Relaxed crystal structures

Tl7O2F3 (Cm), relaxed in r2SCAN+rVV10:
{"group": "Cm", "cell": {"a": 13.795, "b": 3.569, "c": 13.389, "beta": 124.5}, "sites": [["Tl", "2a", 0.522, 0, 0.531], ["Tl", "2a", 0.2687, 0, 0.5582], ["Tl", "2a", 0.7668, 0, 0.322], ["Tl", "2a", 0.0127, 0, 0.7693], ["Tl", "2a", 0.9717, 0, 0.2222], ["Tl", "2a", 0.34, 0, 0.8922], ["Tl", "2a", 0.6511, 0, 0.0376], ["O", "2a", 0.1778, 0, 0.3554], ["O", "2a", 0.9142, 0, 0.5571], ["F", "2a", 0.2816, 0, 0.0314], ["F", "2a", 0.636, 0, 0.7604], ["F", "2a", -0.0098, 0, 0.0501]]}

Rb7O2F3 (C2/m), no spin, relaxed in r2SCAN+rVV10:
{"group": "C2/m", "cell": {"a": 13.065, "b": 3.994, "c": 11.816, "beta": 104.89}, "sites": [["Rb", "2a", 0, 0, 0], ["Rb", "4i", 0.1539, 0, 0.5718], ["Rb", "4i", 0.2418, 0, 0.8786], ["Rb", "4i", 0.4531, 0, 0.7169], ["O", "4i", 0.3888, 0, 0.1024], ["F", "2d", 0, 0.5, 0.5], ["F", "4i", 0.1979, 0, 0.3562]]}

TlLuOS (P-3m1), relaxed in r2SCAN+rVV10:
{"group": "P-3m1", "cell": {"a": 3.75, "c": 13.474}, "sites": [["Lu", "2d", "1/3", "2/3", 0.1025], ["O", "2d", "2/3", "1/3", 0.0619], ["S", "2c", 0, 0, 0.236], ["Tl", "2d", "2/3", "1/3", 0.3731]]}

TlLuO2 (P-3m1), relaxed in r2SCAN+rVV10:
{"group": "P-3m1", "cell": {"a": 3.549, "c": 12.052}, "sites": [["Lu", "2d", "1/3", "2/3", 0.1197], ["O", "2d", "2/3", "1/3", 0.0691], ["O", "2c", 0, 0, 0.2353], ["Tl", "2d", "2/3", "1/3", 0.3622]]}

TlLuO2 (R-3m), relaxed in r2SCAN+rVV10:
{"group": "R-3m", "cell": {"a": 3.547, "c": 36.242}, "sites": [["Lu", "6c", 0, 0, 0.3732], ["O", "6c", 0, 0, 0.3104], ["O", "6c", 0, 0, 0.0782], ["Tl", "6c", 0, 0, 0.2127]]}

Tl2LuYO4 (P3m1), relaxed in r2SCAN+rVV10:
{"group": "P3m1", "cell": {"a": 3.587, "c": 12.03}, "sites": [["Lu", "1b", "1/3", "2/3", 0.1195], ["Y", "1c", "2/3", "1/3", 0.8771], ["O", "1c", "2/3", "1/3", 0.0717], ["O", "1b", "1/3", "2/3", 0.9319], ["O", "1a", 0, 0, 0.2361], ["O", "1a", 0, 0, 0.7601], ["Tl", "1c", "2/3", "1/3", 0.3601], ["Tl", "1b", "1/3", "2/3", 0.6321]]}

TlLaO2 (R-3m), relaxed in r2SCAN+rVV10:
{"group": "R-3m", "cell": {"a": 3.847, "c": 36.116}, "sites": [["La", "6c", 0, 0, 0.3773], ["O", "6c", 0, 0, 0.3089], ["O", "6c", 0, 0, 0.0849], ["Tl", "6c", 0, 0, 0.2091]]}

Tl2LaLuO4 (P2/m), relaxed in r2SCAN+rVV10:
{"group": "P2/m", "cell": {"a": 6.444, "b": 3.698, "c": 12.149, "beta": 100.35}, "sites": [["Lu", "2m", 0.3715, 0, 0.1192], ["La", "2n", 0.8813, 0.5, 0.1333], ["O", "2n", 0.2051, 0.5, 0.0692], ["O", "2m", 0.678, 0, 0.074], ["O", "2m", 0.1181, 0, 0.2417], ["O", "2n", 0.5657, 0.5, 0.2491], ["Tl", "2m", 0.7707, 0, 0.3734], ["Tl", "2n", 0.2938, 0.5, 0.3659]]}

TlLuOS (R-3m), relaxed in r2SCAN+rVV10:
{"group": "R-3m", "cell": {"a": 3.748, "c": 40}, "sites": [["Lu", "6c", 0, 0, 0.3679], ["O", "6c", 0, 0, 0.3125], ["S", "6c", 0, 0, 0.0795], ["Tl", "6c", 0, 0, 0.2076]]}

TlLuOS (P63mc), relaxed in r2SCAN+rVV10:
{"group": "P6_3mc", "cell": {"a": 3.749, "c": 26.781}, "sites": [["Tl", "2a", 0, 0, 0.8124], ["S", "2b", "2/3", "1/3", 0.8814], ["Lu", "2b", "1/3", "2/3", 0.9487], ["O", "2a", 0, 0, 0.9691], ["O", "2b", "1/3", "2/3", 0.0313], ["Lu", "2a", 0, 0, 0.0518], ["S", "2b", "2/3", "1/3", 0.119], ["Tl", "2b", "1/3", "2/3", 0.188]]}

TlLuOS (R-3m), relaxed in r2SCAN+rVV10:
{"group": "R-3m", "cell": {"a": 3.733, "c": 40.476}, "sites": [["Lu", "6c", 0, 0, 0.2991], ["O", "6c", 0, 0, 0.354], ["S", "6c", 0, 0, 0.0791], ["Tl", "6c", 0, 0, 0.2077]]}
